Relaxed crystal structures

CoSb2O4 (P42/mbc), relaxed in r2SCAN:
{"group": "P4_2/mbc", "cell": {"a": 8.527, "c": 5.927}, "sites": [["Co", "4d", 0, 0.5, 0.25], ["Sb", "8h", 0.1644, 0.1743, 0], ["O", "8g", 0.1779, 0.6779, 0.25], ["O", "8h", 0.1373, 0.4009, 0]]}
